Relaxed surfaces of FeCo3 (Fm-3m)

Miller indices refer to the conventional cell with roughly a = 5.6 Å. A slab's termination, or an adsorbate's site, needn't be the most stable one. Unless it was free, the lattice is the bulk crystal's, which may come from another functional.

A (110) slab (18 Co and 6 Fe atoms, net moment 51.7 μB), relaxed in r2SCAN:
24
Lattice="3.9836 0 0 0 5.6337 0 0 0 24.099" pbc="T T F"
Fe 0 0 7.033
Co 1.992 1.442 7.134
Co 0 2.817 7.105
Co 1.992 4.192 7.134
Co 1.992 0 9.014
Co 0 1.394 9.057
Fe 1.992 2.817 9.057
Co 0 4.239 9.057
Co 1.992 1.402 11.046
Co 1.992 4.232 11.046
Fe 0 0 11.059
Co 0 2.817 11.053
Co 1.992 0 13.046
Fe 1.992 2.817 13.04
Co 0 1.415 13.053
Co 0 4.218 13.053
Fe 0 0 15.042
Co 1.992 1.423 15.042
Co 1.992 4.211 15.042
Co 0 2.817 15.085
Co 1.992 0 16.994
Co 0 1.375 16.965
Co 0 4.259 16.965
Fe 1.992 2.817 17.066

A (111) slab (12 Co and 4 Fe atoms, net moment 35.1 μB), relaxed in r2SCAN with the first 6 atoms held:
16
Lattice="3.9836 0 0 -1.9918 3.4499 0 0 0 26.3373" pbc="T T F"
Co 1.992 1.15 11.136
Co 0 0 11.949
Co 0 2.3 12.762
Fe 1.992 1.15 13.575
Co 0 0 14.388
Co 0 2.3 15.202
Fe 0 0 7.218
Co 0 2.3 7.982
Co 1.992 1.15 8.529
Co 0 0 9.536
Fe 0 2.3 10.336
Co 1.992 1.15 15.993
Fe 0 0 16.805
Co 0 2.3 17.762
Co 1.992 1.15 18.396
Co 0 0 19.109

A (331) slab (48 Co and 16 Fe atoms, net moment 138 μB), relaxed in r2SCAN:
64
Lattice="3.9836 0 0 0 17.3641 0 0 0 24.4796" pbc="T T F"
Fe 0 17.307 7.232
Co 0 7.212 7.524
Co 1.992 15.879 7.504
Co 1.992 5.905 7.846
Co 0 14.583 7.792
Co 0 4.581 8.131
Co 1.992 13.267 8.137
Fe 1.992 3.182 8.311
Fe 0 11.845 8.335
Co 0 1.839 8.732
Co 1.992 0.511 8.789
Co 1.992 10.5 8.769
Co 0 9.141 8.967
Co 1.992 7.848 9.226
Co 0 16.438 9.373
Fe 0 6.415 9.655
Fe 1.992 15.067 9.682
Co 1.992 4.999 10.003
Co 0 13.684 10.004
Co 0 3.66 10.28
Co 1.992 12.308 10.282
Co 1.992 2.281 10.602
Co 0 10.973 10.624
Fe 0 0.912 10.937
Fe 1.992 9.583 10.958
Co 0 8.236 11.268
Co 1.992 16.92 11.252
Co 1.992 6.874 11.547
Co 0 15.532 11.621
Co 0 5.486 11.921
Co 1.992 14.156 11.93
Fe 1.992 4.122 12.228
Fe 0 12.786 12.252
Co 0 2.751 12.55
Co 1.992 11.421 12.559
Co 1.992 1.376 12.859
Co 0 10.033 12.933
Co 1.992 8.671 13.212
Co 0 17.351 13.228
Fe 0 7.324 13.522
Fe 1.992 15.995 13.542
Co 1.992 5.934 13.855
Co 0 14.626 13.878
Co 0 4.599 14.198
Co 1.992 13.247 14.2
Co 1.992 3.223 14.475
Co 0 11.908 14.476
Fe 0 1.84 14.798
Fe 1.992 10.492 14.824
Co 1.992 0.469 15.106
Co 0 9.059 15.253
Co 1.992 7.766 15.513
Co 0 6.407 15.711
Co 1.992 15.068 15.747
Co 0 16.397 15.69
Fe 1.992 5.062 16.145
Fe 0 13.725 16.168
Co 0 3.64 16.343
Co 1.992 12.326 16.349
Co 0 11.002 16.634
Co 1.992 2.324 16.688
Co 0 1.029 16.976
Co 1.992 9.695 16.956
Fe 1.992 16.964 17.247

A (100) slab (12 Co and 4 Fe atoms, net moment 34.8 μB), relaxed in r2SCAN with the first 8 atoms held:
16
Lattice="3.9836 0 0 0 3.9836 0 0 0 23.9989" pbc="T T F"
Co 0 0 9.887
Fe 1.992 1.992 9.887
Co 1.992 0 11.295
Co 0 1.992 11.295
Fe 0 0 12.704
Co 1.992 1.992 12.704
Co 1.992 0 14.112
Co 0 1.992 14.112
Fe 0 0 7.11
Co 1.992 1.992 7.079
Co 1.992 0 8.452
Co 0 1.992 8.452
Fe 1.992 1.992 15.549
Co 0 0 15.637
Co 1.992 0 16.846
Co 0 1.992 16.846
